Relaxed crystal structures

Na4Ti5O12 (C2/m), relaxed in r2SCAN:
{"group": "C2/m", "cell": {"a": 28.339, "b": 2.918, "c": 6.299, "beta": 94.65}, "sites": [["Na", "4i", 0.0706, 0, 0.6656], ["Na", "4i", 0.7017, 0, 0.6022], ["Ti", "2a", 0, 0, 0], ["Ti", "4i", 0.118, 0, 0.2709], ["Ti", "4i", 0.7074, 0, 0.0992], ["O", "4i", 0.0589, 0, 0.2065], ["O", "4i", 0.5268, 0, 0.8444], ["O", "4i", 0.6238, 0, 0.4724], ["O", "4i", 0.6422, 0, 0.0748], ["O", "4i", 0.2107, 0, 0.3049], ["O", "4i", 0.2168, 0, 0.893]]}

Na4Ti5O12 (Cm), relaxed in r2SCAN:
{"group": "Cm", "cell": {"a": 26.459, "b": 2.928, "c": 6.255, "beta": 90.16}, "sites": [["Na", "2a", 0.0962, 0, 0.7709], ["Na", "2a", 0.8838, 0, 0.1547], ["Na", "2a", 0.7052, 0, 0.5448], ["Na", "2a", 0.4904, 0, 0.4644], ["Ti", "2a", -0.009, 0, -0.0358], ["Ti", "2a", 0.1059, 0, 0.2734], ["Ti", "2a", 0.8784, 0, 0.6429], ["Ti", "2a", 0.6992, 0, 0.0613], ["Ti", "2a", 0.2875, 0, 0.8501], ["O", "2a", 0.0407, 0, 0.2252], ["O", "2a", 0.9431, 0, 0.7109], ["O", "2a", 0.5277, 0, 0.8287], ["O", "2a", 0.4555, 0, 0.1021], ["O", "2a", 0.6138, 0, 0.4704], ["O", "2a", 0.3761, 0, 0.4544], ["O", "2a", 0.6261, 0, 0.0557], ["O", "2a", 0.3577, 0, 0.8678], ["O", "2a", 0.1947, 0, 0.2605], ["O", "2a", 0.79, 0, 0.6536], ["O", "2a", 0.2062, 0, 0.8435], ["O", "2a", 0.7737, 0, 0.0566]]}
